Relaxed structures from a DFT study of an O vacancy holding one H in amorphous In-Ga oxide (In:Ga = 1:2)

They can include metastable forms and reference structures, such as a clean host or a free molecule. Learned potentials proposed many of the starting structures, and made any amorphous part.

A periodic cell (Ga48HIn24O107, charge +1), relaxed in r2SCAN:
180
Lattice="13.0655 0 0 0 13.0655 0 0 0 13.0655" pbc="T T T"
O 11.898 0.295 0.002
O 4.302 7.643 0.085
O 7.345 8.907 0.234
Ga 1.855 10.014 0.416
O 7.467 4.088 0.516
O 12.226 8.058 0.504
Ga 7.539 2.248 0.585
O 3.909 2.585 0.687
O 1.227 0.731 0.948
O 9.337 1.928 0.903
O 2.907 5.646 1.121
Ga 1.003 5.269 1.24
H 11.53 5.528 1.159
O 6.6 6.548 1.332
O 11.331 10.98 1.317
In 3.344 0.432 1.375
O 1.914 8.475 1.45
O 7.884 12.128 1.373
Ga 12.799 12.285 1.432
O 11.763 2.565 1.798
Ga 3.321 3.891 1.798
Ga 3.414 7.43 1.796
O 1.326 11.24 1.797
O 1.485 3.649 1.905
Ga 7.546 5.156 2.023
O 5.578 9.396 2.042
Ga 9.531 11.3 2.026
Ga 7.253 8.468 2.058
O 6.63 1.737 2.175
Ga 12.812 8.041 2.274
O 4.981 12.37 2.32
Ga 10.39 1.522 2.432
O 8.901 9.656 2.482
O 0.485 6.371 2.586
Ga 6.744 12.966 2.618
In 0.577 2.009 2.726
Ga 10.93 5.713 2.735
O 9.228 5.129 2.764
O 10.069 12.81 2.925
O 11.087 7.54 2.972
O 12.721 0.079 3.059
Ga 4.834 10.657 3.112
O 2.629 1.062 3.255
O 4.225 6.887 3.264
O 4.203 3.633 3.397
Ga 5.919 2.858 3.509
O 7.93 7.522 3.478
O 0.146 9.289 3.539
Ga 1.573 10.475 3.46
O 6.893 4.381 3.59
Ga 9.594 8.393 3.82
O 11.84 4.733 3.985
O 3.269 10.152 3.954
O 10.094 2.075 4.189
O 7.621 12.679 4.178
In 0.571 5.755 4.607
O 12.789 2.1 4.722
In 8.302 5.617 4.723
O 5.584 10.956 4.749
O 5.523 1.637 4.844
O 1.684 4.048 4.784
Ga 13.057 0.176 4.886
In 9.583 0.207 4.96
Ga 3.95 6.991 5.022
O 10.245 9.745 4.955
O 0.896 11.413 4.962
In 3.455 0.82 5.113
Ga 11.193 3.361 5.061
Ga 3.462 4.039 5.098
In 12.166 10.271 5.105
O 2.116 7.11 5.257
O 9.691 7.074 5.3
Ga 7.162 11.461 5.54
O 9.58 4.256 5.788
O 11.625 12.452 5.845
O 4.429 5.356 5.918
O 1.431 0.63 6.022
O 4.894 8.228 5.98
O 7.514 9.602 6.003
In 4.238 10.19 6.145
O 7.005 6.323 6.199
O 12.598 6.484 6.241
O 3.295 2.619 6.321
O 8.958 11.837 6.305
Ga 6.509 1.591 6.418
O 8.408 1.517 6.519
In 0.985 2.731 6.482
O 3.741 12.341 6.529
Ga 6.641 8.078 6.553
Ga 10.773 6.775 6.686
O 6.835 3.548 6.783
O 12.066 3.535 6.785
O 12.935 9.371 6.792
In 9.328 9.832 6.925
O 6.572 12.658 6.896
Ga 8.68 3.321 7.04
In 1.407 7.92 7.009
Ga 5.91 5.127 7.146
In 1.738 11.776 7.053
O 2.509 9.782 7.316
O 1.447 4.675 7.555
O 10.39 8.236 7.793
Ga 11.634 12.355 7.794
O 5.414 1.467 7.896
Ga 12.797 5.32 7.872
Ga 5.016 12.575 8.016
Ga 3.925 2.463 8.138
O 10.954 5.624 8.109
O 5.056 10.628 8.109
In 8.482 12.98 8.059
O 10.819 10.724 8.213
O 10.546 0.653 8.277
O 3.062 7.234 8.32
Ga 11.923 9.148 8.288
O 6.962 8.256 8.363
O 0.258 12.058 8.395
O 0.395 1.98 8.49
In 11.507 2.566 8.648
O 4.221 4.248 8.571
Ga 2.731 5.439 8.645
O 0.218 7.116 8.622
O 9.515 3.258 8.698
O 3.023 1.004 8.754
O 6.479 5.628 8.846
O 8.236 11.069 8.938
In 3.246 9.09 9.411
In 6.523 10.009 9.544
O 7.733 1.086 9.622
Ga 7.59 7.047 9.633
Ga 1.561 1.349 9.721
O 12.373 4.341 9.737
O 12.692 9.372 9.918
O 5.335 12.648 9.88
Ga 10.875 5.625 9.973
O 2.476 10.954 10.033
O 9.111 6.107 10.124
Ga 8.802 2.445 10.198
In 5.724 4.446 10.349
O 1.995 5.286 10.323
In 9.752 10.602 10.305
Ga 0.319 7.692 10.381
In 0.412 11.283 10.44
O 8.181 8.818 10.538
Ga 6.174 1.058 10.601
O 11.419 11.891 10.587
O 5.005 2.478 10.706
O 4.885 9.379 10.699
O 0.916 0.2 10.981
O 7.631 3.581 10.982
O 11.846 6.875 11.024
O 10.291 1.813 11.137
O 2.09 2.657 11.05
Ga 0.704 4.13 11.093
O 1.979 8.07 11.067
In 4.012 11.709 11.247
O 6.837 6.452 11.398
Ga 10.639 0.037 11.7
O 9.081 12.116 11.79
Ga 3.655 2.214 11.949
O 4.549 5.174 11.945
O 10.589 4.749 12.001
In 8.508 5.229 11.997
In 2.754 6.348 11.98
O 10.278 9.5 12.014
O 6.129 11.288 12.021
O 12.853 2.836 12.107
Ga 8.749 8.443 12.255
O 3.707 0.398 12.358
O 6.917 1.016 12.383
Ga 0.438 1.173 12.44
O 0.706 5.479 12.539
O 0.342 10.472 12.485
Ga 7.486 12.29 12.65
Ga 5.674 6.386 12.832
Ga 11.278 6.54 12.775
In 10.964 2.921 12.934
In 5.346 9.546 12.906
O 9.45 6.918 13.003
Ga 11.757 9.781 13.012
O 3.497 10.637 13.034

A periodic cell (Ga48HIn24O107, charge +1), relaxed in HSE06:
180
Lattice="13.0655 0 0 0 13.0655 0 0 0 13.0655" pbc="T T T"
O 4.305 7.648 0.088
O 7.332 8.892 0.228
Ga 1.84 10.007 0.4
O 7.502 4.08 0.512
O 12.203 8.056 0.506
Ga 7.553 2.244 0.6
O 3.891 2.592 0.69
O 1.246 0.753 0.946
O 9.346 1.927 0.925
O 2.906 5.64 1.12
H 11.547 5.528 1.166
Ga 1.002 5.265 1.254
O 6.596 6.537 1.328
O 11.31 10.979 1.298
In 3.355 0.461 1.387
O 1.902 8.472 1.437
O 7.886 12.142 1.382
Ga 12.775 12.274 1.43
O 11.769 2.544 1.789
Ga 3.317 3.891 1.812
Ga 3.401 7.429 1.783
O 1.294 11.232 1.773
O 1.486 3.661 1.947
Ga 7.553 5.155 2.013
O 5.598 9.426 2.046
Ga 9.524 11.304 2.026
Ga 7.254 8.48 2.058
O 6.629 1.741 2.181
Ga 12.817 8.041 2.265
O 4.981 12.382 2.337
Ga 10.4 1.513 2.44
O 8.901 9.661 2.478
O 0.493 6.378 2.595
Ga 6.742 12.971 2.625
In 0.58 1.995 2.706
Ga 10.934 5.72 2.741
O 9.229 5.155 2.763
O 10.07 12.803 2.935
O 12.727 0.074 3.049
O 11.095 7.543 2.969
Ga 4.837 10.667 3.125
O 2.642 1.061 3.264
O 4.194 6.922 3.269
O 4.21 3.648 3.404
Ga 1.57 10.488 3.441
Ga 5.923 2.866 3.515
O 7.935 7.535 3.473
O 0.15 9.298 3.522
O 6.911 4.377 3.579
Ga 9.601 8.393 3.804
O 3.262 10.184 3.942
O 11.845 4.74 3.984
O 10.118 2.056 4.199
O 7.616 12.672 4.183
In 0.578 5.763 4.61
O 12.811 2.101 4.701
In 8.313 5.624 4.714
O 1.691 4.076 4.818
O 5.582 10.941 4.769
Ga 13.053 0.182 4.879
O 5.522 1.653 4.852
O 10.271 9.745 4.936
In 9.572 0.203 4.958
Ga 11.2 3.364 5.05
Ga 3.949 7 5.029
O 0.889 11.414 4.951
In 3.452 0.825 5.121
Ga 3.467 4.046 5.107
In 12.188 10.258 5.096
O 2.12 7.107 5.292
O 9.702 7.072 5.289
Ga 7.153 11.468 5.555
O 9.573 4.246 5.771
O 11.629 12.453 5.84
O 4.442 5.361 5.918
O 1.427 0.627 6.016
O 4.898 8.237 5.982
O 7.524 9.611 6.029
O 7.016 6.329 6.185
O 12.603 6.474 6.236
In 4.244 10.194 6.17
O 3.29 2.618 6.314
O 8.956 11.842 6.308
Ga 6.509 1.597 6.423
O 8.406 1.515 6.519
In 0.983 2.73 6.473
Ga 6.647 8.08 6.546
O 3.734 12.352 6.535
Ga 10.79 6.783 6.673
O 12.065 3.521 6.768
O 6.843 3.551 6.79
O 12.943 9.358 6.78
In 9.36 9.838 6.88
O 6.579 12.676 6.9
Ga 8.686 3.315 7.032
In 1.428 7.934 7.03
In 1.732 11.775 7.03
Ga 5.932 5.136 7.135
O 2.518 9.796 7.33
O 1.441 4.654 7.578
O 10.411 8.253 7.76
Ga 11.635 12.358 7.782
O 5.402 1.474 7.888
Ga 12.805 5.327 7.865
Ga 5.024 12.588 8.022
Ga 3.916 2.471 8.13
O 10.966 5.633 8.098
O 5.089 10.657 8.091
In 8.485 12.982 8.061
O 10.807 10.732 8.201
O 10.55 0.65 8.277
Ga 11.922 9.183 8.273
O 3.055 7.238 8.356
O 6.952 8.23 8.358
O 0.257 12.028 8.377
O 0.383 1.973 8.479
In 11.508 2.571 8.617
O 4.203 4.244 8.588
O 0.247 7.092 8.618
O 9.521 3.24 8.689
Ga 2.717 5.435 8.662
O 3.012 1.033 8.763
O 6.468 5.618 8.846
O 8.223 11.097 8.973
In 3.226 9.068 9.474
In 6.526 9.981 9.503
O 7.727 1.09 9.617
Ga 7.587 7.031 9.633
Ga 1.547 1.358 9.72
O 12.354 4.33 9.738
O 12.716 9.363 9.887
O 5.311 12.672 9.891
Ga 10.88 5.628 9.957
O 9.118 6.096 10.113
O 2.473 10.928 10.078
Ga 8.802 2.441 10.195
In 5.717 4.44 10.345
O 1.988 5.256 10.337
In 9.728 10.616 10.316
Ga 0.315 7.681 10.368
In 0.407 11.28 10.435
O 8.169 8.812 10.523
Ga 6.176 1.064 10.608
O 11.407 11.874 10.591
O 5.011 2.483 10.738
O 4.901 9.398 10.688
O 0.899 0.197 10.966
O 7.632 3.592 10.955
O 11.853 6.858 11.024
O 2.069 2.634 11.079
Ga 0.682 4.119 11.102
O 1.973 8.028 11.071
O 10.26 1.798 11.169
In 4.018 11.711 11.261
O 6.854 6.453 11.398
Ga 10.641 0.028 11.707
O 9.083 12.108 11.816
O 4.56 5.205 11.926
Ga 3.646 2.2 11.954
O 10.582 4.744 12.034
In 8.511 5.219 11.982
In 2.747 6.315 11.984
O 10.265 9.489 11.996
O 12.832 2.815 12.099
O 6.101 11.313 12.072
Ga 8.73 8.437 12.239
O 3.704 0.392 12.379
O 6.936 1.024 12.383
Ga 0.449 1.166 12.437
O 0.326 10.439 12.462
O 0.717 5.451 12.553
Ga 7.482 12.298 12.66
Ga 5.682 6.407 12.823
Ga 11.258 6.542 12.77
In 10.958 2.916 12.94
In 5.342 9.556 12.917
O 9.438 6.915 12.978
Ga 11.738 9.774 13.002
O 3.483 10.61 13.018
O 11.917 0.269 13.062

A periodic cell (Ga48HIn24O107, net moment 1 μB), relaxed in r2SCAN:
180
Lattice="13.0655 0 0 0 13.0655 0 0 0 13.0655" pbc="T T T"
O 11.915 0.241 0.017
O 4.399 7.601 0.111
O 7.4 8.86 0.252
Ga 1.895 10.045 0.393
H 9.464 4.22 0.474
O 12.275 8.079 0.511
Ga 7.451 2.23 0.597
O 7.032 4.01 0.591
O 3.817 2.627 0.675
O 1.225 0.803 0.95
O 9.22 1.762 0.9
O 2.785 5.692 0.997
Ga 0.886 5.337 1.233
O 11.337 10.947 1.332
In 3.326 0.474 1.386
O 6.676 6.54 1.408
O 7.847 12.053 1.38
Ga 12.785 12.27 1.435
O 2.042 8.589 1.504
O 11.694 2.521 1.764
Ga 3.247 3.948 1.774
Ga 3.437 7.449 1.789
O 1.344 11.274 1.772
O 1.411 3.738 1.934
O 5.572 9.354 2.039
Ga 9.52 11.258 2.031
Ga 7.478 5.021 2.051
Ga 7.256 8.416 2.08
O 6.54 1.673 2.19
Ga 12.63 8.041 2.322
O 4.947 12.335 2.309
Ga 10.323 1.472 2.389
O 8.903 9.619 2.503
Ga 10.871 5.632 2.605
O 0.504 6.472 2.601
Ga 6.715 12.921 2.619
In 0.521 2.038 2.689
O 9.14 5.147 2.822
O 10.06 12.757 2.938
O 12.704 0.083 3.041
O 10.983 7.478 2.999
Ga 4.817 10.624 3.098
O 4.168 6.746 3.233
O 2.608 1.077 3.265
O 4.144 3.639 3.368
Ga 1.571 10.421 3.405
Ga 5.848 2.827 3.493
O 0.075 9.324 3.498
O 7.851 7.577 3.607
O 6.849 4.323 3.664
O 11.803 4.737 3.943
Ga 9.542 8.384 3.887
O 3.259 10.12 3.96
O 10.081 2.055 4.161
O 7.601 12.67 4.181
In 0.538 5.763 4.575
O 12.781 2.105 4.7
O 5.58 10.947 4.733
O 1.654 4.067 4.804
In 8.263 5.635 4.753
Ga 13.063 0.188 4.854
O 5.477 1.632 4.862
O 0.904 11.412 4.908
In 9.565 0.207 4.955
Ga 11.168 3.364 5.027
Ga 3.957 6.967 5.001
O 10.233 9.745 4.989
In 3.433 0.817 5.122
Ga 3.436 4.045 5.09
In 12.144 10.321 5.082
O 2.123 7.112 5.238
O 9.627 7.108 5.393
Ga 7.151 11.459 5.547
O 9.55 4.235 5.775
O 11.635 12.469 5.838
O 4.42 5.346 5.913
O 4.905 8.221 5.942
O 1.421 0.622 6.013
O 7.499 9.615 6.043
In 4.247 10.183 6.137
O 12.605 6.5 6.221
O 3.275 2.626 6.32
O 6.973 6.299 6.255
O 8.949 11.847 6.312
Ga 6.474 1.602 6.428
O 8.37 1.521 6.512
In 0.976 2.731 6.471
O 3.72 12.327 6.541
Ga 6.643 8.067 6.568
O 12.067 3.559 6.745
Ga 10.8 6.819 6.7
O 12.965 9.406 6.74
O 6.797 3.545 6.853
O 6.55 12.645 6.91
Ga 8.649 3.325 7.043
In 1.435 7.924 6.985
In 9.317 9.841 6.962
In 1.699 11.738 6.998
Ga 5.856 5.122 7.211
O 2.521 9.775 7.303
O 1.489 4.657 7.59
O 10.455 8.282 7.819
Ga 11.641 12.415 7.794
O 5.372 1.456 7.892
Ga 12.834 5.322 7.858
Ga 4.992 12.566 8.021
Ga 3.91 2.499 8.144
O 10.979 5.632 8.084
O 5.034 10.602 8.139
In 8.468 12.999 8.059
O 10.823 10.78 8.209
O 10.527 0.693 8.262
Ga 11.963 9.256 8.253
O 0.345 1.934 8.444
O 3.097 7.241 8.359
O 6.985 8.269 8.377
O 0.264 12.073 8.376
In 11.494 2.629 8.616
O 4.218 4.278 8.592
O 0.32 7.087 8.576
O 9.493 3.267 8.696
Ga 2.712 5.46 8.719
O 3.003 1.072 8.801
O 6.451 5.654 8.902
O 8.241 11.08 8.939
In 3.303 9.149 9.377
O 7.718 1.116 9.621
O 12.463 4.361 9.641
In 6.541 10.013 9.58
Ga 1.518 1.417 9.724
Ga 7.596 7.059 9.664
O 12.887 9.439 9.791
Ga 10.897 5.725 9.931
O 5.33 12.655 9.876
O 2.518 11.001 10.038
O 9.108 6.134 10.084
Ga 8.822 2.446 10.214
Ga 0.427 7.742 10.299
In 9.751 10.639 10.319
In 5.823 4.44 10.426
O 1.948 5.362 10.438
In 0.445 11.349 10.437
Ga 6.159 1.063 10.607
O 8.197 8.833 10.571
O 11.426 11.923 10.585
O 5.008 2.501 10.725
O 4.925 9.299 10.704
O 11.873 7.089 10.86
O 0.884 0.269 10.993
O 2.038 2.725 11.058
O 7.708 3.581 11.076
Ga 0.601 4.181 11.12
O 2.043 8.126 11.083
O 10.299 1.839 11.173
In 4.032 11.741 11.273
O 6.943 6.4 11.481
Ga 10.646 0.067 11.722
O 10.806 4.874 11.678
O 9.084 12.149 11.786
Ga 3.615 2.249 11.934
O 4.598 5.181 11.961
In 8.681 5.225 12.045
In 2.9 6.443 11.957
O 10.307 9.548 12.01
O 6.177 11.247 11.967
O 12.777 2.883 12.153
Ga 8.827 8.419 12.271
O 3.698 0.432 12.363
O 6.856 0.977 12.385
Ga 0.379 1.225 12.466
O 0.374 10.48 12.46
O 0.292 5.567 12.604
Ga 11.521 6.516 12.608
Ga 7.491 12.287 12.654
Ga 5.777 6.306 12.902
In 5.402 9.513 12.887
In 10.836 3.084 12.955
O 9.656 6.929 12.957
Ga 11.793 9.787 13.002
O 3.553 10.632 13.013

A periodic cell (Ga48HIn24O107, net moment 1 μB), relaxed in HSE06:
180
Lattice="13.0655 0 0 0 13.0655 0 0 0 13.0655" pbc="T T T"
O 11.951 0.205 0.016
O 4.397 7.616 0.11
O 7.384 8.838 0.244
Ga 1.875 10.045 0.375
H 9.529 4.223 0.497
O 12.25 8.066 0.512
Ga 7.475 2.229 0.618
O 7.11 4.015 0.578
O 3.825 2.657 0.674
O 1.281 0.87 0.945
O 9.229 1.751 0.929
O 2.77 5.698 0.979
Ga 0.873 5.338 1.244
O 11.297 10.926 1.31
In 3.353 0.521 1.397
O 6.662 6.538 1.413
O 7.845 12.068 1.395
Ga 12.727 12.229 1.446
O 2.035 8.601 1.496
O 1.294 11.267 1.745
O 11.706 2.49 1.758
Ga 3.24 3.96 1.781
Ga 3.418 7.453 1.775
O 1.413 3.758 1.971
Ga 7.484 5.034 2.049
O 5.586 9.385 2.041
Ga 9.499 11.257 2.037
Ga 7.25 8.425 2.082
O 6.537 1.684 2.198
Ga 12.622 8.037 2.317
O 4.951 12.35 2.326
Ga 10.335 1.462 2.402
O 8.887 9.62 2.506
Ga 10.869 5.631 2.611
O 0.506 6.48 2.611
Ga 6.713 12.934 2.629
In 0.532 2.024 2.664
O 9.137 5.164 2.829
O 10.068 12.743 2.949
O 12.718 0.074 3.027
O 10.98 7.477 2.995
Ga 4.818 10.639 3.109
O 4.131 6.769 3.233
O 2.635 1.078 3.276
O 4.144 3.659 3.372
Ga 1.564 10.431 3.381
Ga 5.845 2.841 3.5
O 0.067 9.335 3.476
O 7.853 7.579 3.602
O 6.856 4.327 3.653
O 11.804 4.739 3.945
Ga 9.542 8.379 3.875
O 3.249 10.153 3.943
O 10.103 2.032 4.175
O 7.598 12.665 4.189
In 0.538 5.769 4.579
O 12.807 2.101 4.674
Ga 13.061 0.19 4.843
O 1.655 4.094 4.839
In 8.271 5.637 4.753
O 5.576 10.936 4.752
O 5.478 1.65 4.871
O 0.899 11.409 4.899
In 9.557 0.197 4.953
Ga 11.173 3.362 5.018
Ga 3.952 6.974 5.003
O 10.255 9.742 4.967
In 3.433 0.823 5.133
Ga 3.435 4.053 5.097
In 12.163 10.306 5.077
O 2.124 7.111 5.268
O 9.634 7.103 5.388
Ga 7.142 11.465 5.562
O 9.542 4.223 5.766
O 11.64 12.462 5.828
O 4.428 5.351 5.912
O 4.905 8.231 5.936
O 1.417 0.618 6.005
O 7.509 9.622 6.066
O 6.976 6.305 6.245
O 12.607 6.484 6.222
In 4.248 10.189 6.157
O 3.267 2.627 6.314
O 8.947 11.85 6.315
Ga 6.476 1.609 6.433
O 8.368 1.518 6.517
In 0.972 2.728 6.461
O 3.714 12.338 6.546
Ga 6.643 8.07 6.559
O 12.064 3.532 6.727
Ga 10.811 6.815 6.691
O 12.97 9.389 6.73
O 6.807 3.548 6.864
In 9.349 9.843 6.916
O 6.556 12.659 6.916
Ga 8.656 3.317 7.042
In 1.455 7.936 7.004
In 1.696 11.742 6.979
Ga 5.87 5.127 7.205
O 2.527 9.789 7.316
O 1.484 4.641 7.612
O 10.47 8.292 7.786
Ga 11.64 12.408 7.778
O 5.358 1.462 7.88
Ga 12.844 5.329 7.864
Ga 4.998 12.578 8.026
Ga 3.902 2.51 8.135
O 10.992 5.632 8.077
O 5.052 10.627 8.125
In 8.472 13 8.062
Ga 11.964 9.274 8.24
O 10.812 10.779 8.197
O 10.534 0.684 8.259
O 0.343 1.927 8.437
O 3.09 7.248 8.394
O 6.958 8.248 8.372
O 0.259 12.044 8.357
In 11.503 2.627 8.587
O 4.202 4.279 8.601
O 0.345 7.072 8.573
O 9.508 3.242 8.692
Ga 2.699 5.459 8.738
O 2.997 1.101 8.812
O 6.439 5.647 8.904
O 8.228 11.109 8.975
In 3.287 9.144 9.422
In 6.541 9.992 9.537
O 7.716 1.117 9.62
O 12.46 4.348 9.635
Ga 1.509 1.424 9.727
Ga 7.59 7.053 9.659
O 12.901 9.432 9.767
Ga 10.892 5.718 9.921
O 5.31 12.679 9.887
O 9.108 6.139 10.063
O 2.515 10.987 10.076
Ga 8.831 2.435 10.216
Ga 0.424 7.737 10.289
In 9.727 10.649 10.334
In 5.825 4.438 10.425
In 0.437 11.343 10.431
O 1.949 5.338 10.465
Ga 6.163 1.069 10.618
O 8.177 8.831 10.556
O 11.415 11.905 10.591
O 5.02 2.511 10.75
O 4.936 9.334 10.696
O 11.883 7.069 10.854
O 0.878 0.26 10.982
O 7.717 3.596 11.04
O 2.025 2.705 11.084
Ga 0.579 4.171 11.129
O 2.04 8.096 11.082
O 10.272 1.815 11.211
In 4.035 11.751 11.287
O 6.967 6.412 11.48
Ga 10.654 0.051 11.739
O 10.79 4.862 11.653
O 9.093 12.132 11.826
Ga 3.614 2.246 11.94
O 4.628 5.219 11.947
In 8.687 5.211 12.022
In 2.916 6.433 11.952
O 10.291 9.521 11.986
O 6.148 11.282 12.023
O 12.758 2.852 12.134
Ga 8.804 8.398 12.249
O 3.72 0.439 12.385
O 6.885 0.993 12.386
O 0.352 10.438 12.434
Ga 0.403 1.214 12.469
O 0.247 5.532 12.627
Ga 11.508 6.5 12.596
Ga 7.491 12.299 12.669
Ga 5.794 6.351 12.89
O 9.645 6.911 12.929
In 5.396 9.535 12.897
In 10.844 3.076 12.962
Ga 11.771 9.763 12.984
O 3.534 10.619 12.997

A periodic cell (Ga48HIn24O107, charge -1), relaxed in r2SCAN:
180
Lattice="13.0655 0 0 0 13.0655 0 0 0 13.0655" pbc="T T T"
O 11.901 0.245 0.022
Ga 11.383 6.598 0.001
O 4.333 7.623 0.118
O 7.38 8.866 0.241
H 9.723 4.328 0.408
Ga 1.888 10.055 0.44
O 7.223 4.041 0.514
Ga 7.465 2.222 0.604
O 12.314 8.196 0.551
O 3.831 2.577 0.698
O 1.189 0.793 0.919
O 9.216 1.758 0.914
O 2.901 5.661 1.177
Ga 0.934 5.316 1.256
O 11.322 11.004 1.323
In 3.28 0.408 1.391
O 6.649 6.538 1.385
O 7.818 12.087 1.418
Ga 12.817 12.294 1.414
O 1.979 8.557 1.506
O 11.702 2.503 1.727
Ga 3.266 3.898 1.809
Ga 3.408 7.427 1.825
O 1.411 11.321 1.817
O 1.426 3.696 1.932
Ga 7.578 5.077 1.992
Ga 9.515 11.303 2.028
Ga 7.283 8.451 2.067
O 5.626 9.417 2.053
O 6.546 1.716 2.196
Ga 12.803 8.097 2.34
Ga 10.328 1.498 2.387
Ga 10.996 5.684 2.422
O 4.937 12.36 2.365
O 8.941 9.64 2.468
O 0.612 6.488 2.622
In 0.497 2.026 2.667
O 9.244 5.23 2.74
Ga 6.702 12.961 2.654
O 11.113 7.529 2.994
O 10.062 12.789 2.951
O 12.739 0.049 3.062
Ga 4.854 10.638 3.146
O 2.596 1.081 3.256
O 4.261 6.96 3.299
O 4.185 3.665 3.405
Ga 5.897 2.88 3.514
Ga 1.607 10.52 3.477
O 6.94 4.355 3.598
O 7.936 7.596 3.553
O 0.149 9.38 3.557
Ga 9.643 8.409 3.832
O 11.839 4.768 3.852
O 3.288 10.151 3.999
O 10.095 2.087 4.155
O 7.606 12.698 4.205
In 0.517 5.793 4.607
O 12.794 2.121 4.678
In 8.335 5.704 4.679
O 1.678 4.112 4.784
O 5.602 10.958 4.785
Ga 0.017 0.207 4.874
O 5.499 1.661 4.856
In 9.579 0.233 4.963
Ga 11.191 3.418 4.967
Ga 3.934 7.04 5.046
O 10.274 9.796 4.952
O 0.946 11.445 4.999
In 3.443 0.854 5.102
Ga 3.451 4.087 5.106
In 12.194 10.33 5.147
O 2.101 7.149 5.281
O 9.68 7.162 5.375
Ga 7.17 11.495 5.586
O 9.583 4.302 5.714
O 11.658 12.473 5.849
O 4.429 5.396 5.928
O 1.433 0.673 6.028
O 4.897 8.26 6.011
O 7.53 9.642 6.056
O 7.028 6.356 6.209
In 4.236 10.221 6.185
O 3.282 2.653 6.318
O 12.596 6.522 6.276
O 8.972 11.884 6.339
Ga 6.497 1.614 6.422
In 0.973 2.786 6.44
O 8.396 1.539 6.462
O 3.752 12.387 6.533
Ga 6.651 8.109 6.574
O 12.064 3.587 6.703
Ga 10.774 6.806 6.734
O 6.826 3.575 6.766
O 12.929 9.393 6.836
Ga 8.679 3.342 6.946
In 9.37 9.868 6.919
O 6.584 12.71 6.921
In 1.396 7.947 7.038
Ga 5.923 5.16 7.14
In 1.762 11.839 7.089
O 2.504 9.822 7.361
O 1.47 4.739 7.512
O 10.4 8.272 7.839
Ga 11.649 12.385 7.797
O 5.4 1.507 7.904
Ga 12.828 5.367 7.938
Ga 5.033 12.625 8.04
In 8.515 0.007 8.103
Ga 3.89 2.47 8.142
O 10.956 5.627 8.133
O 5.059 10.703 8.124
O 10.836 10.757 8.225
O 10.587 0.698 8.254
O 3.049 7.267 8.331
Ga 11.93 9.178 8.349
O 0.386 1.976 8.417
O 6.891 8.316 8.392
O 0.263 12.057 8.424
In 11.52 2.654 8.581
O 9.514 3.246 8.567
O 4.213 4.247 8.559
Ga 2.746 5.461 8.631
O 0.198 7.15 8.683
O 2.992 1.005 8.764
O 6.399 5.685 8.86
O 8.229 11.156 8.963
In 3.178 9.091 9.478
O 7.817 1.235 9.635
O 12.525 4.361 9.642
In 6.505 10.094 9.57
Ga 1.505 1.362 9.704
Ga 7.498 7.104 9.652
O 5.389 12.708 9.901
Ga 10.769 5.609 9.977
O 12.667 9.351 10.006
O 9.08 6.367 10.127
O 2.461 10.985 10.083
Ga 8.938 2.668 10.243
In 5.661 4.448 10.347
O 2.084 5.269 10.319
In 9.695 10.582 10.342
Ga 0.242 7.64 10.479
In 0.392 11.307 10.483
Ga 6.249 1.157 10.579
O 8.117 8.94 10.574
O 4.938 2.465 10.699
O 4.856 9.395 10.697
O 11.382 11.819 10.659
O 7.5 3.59 10.942
O 0.791 0.265 10.966
O 10.175 4.178 11.03
O 2.03 2.637 11.073
Ga 0.724 4.149 11.076
O 1.935 8.054 11.104
O 10.23 1.671 11.215
O 11.845 6.691 11.188
In 4.055 11.723 11.255
O 6.846 6.489 11.445
Ga 10.597 13.038 11.777
O 9.066 12.01 11.909
Ga 3.614 2.186 11.96
O 4.564 5.168 11.988
In 8.524 5.181 11.958
In 2.79 6.343 11.999
O 10.307 9.42 11.999
O 6.131 11.257 12.014
O 12.751 2.934 12.118
Ga 8.758 8.372 12.217
O 3.646 0.376 12.379
O 6.852 0.99 12.395
Ga 0.331 1.258 12.437
O 0.852 5.463 12.522
O 0.363 10.565 12.54
Ga 7.452 12.288 12.686
In 10.793 3.016 12.866
Ga 5.71 6.346 12.892
O 9.499 6.842 12.925
In 5.372 9.515 12.914
Ga 11.75 9.852 12.996
O 3.534 10.631 13.029
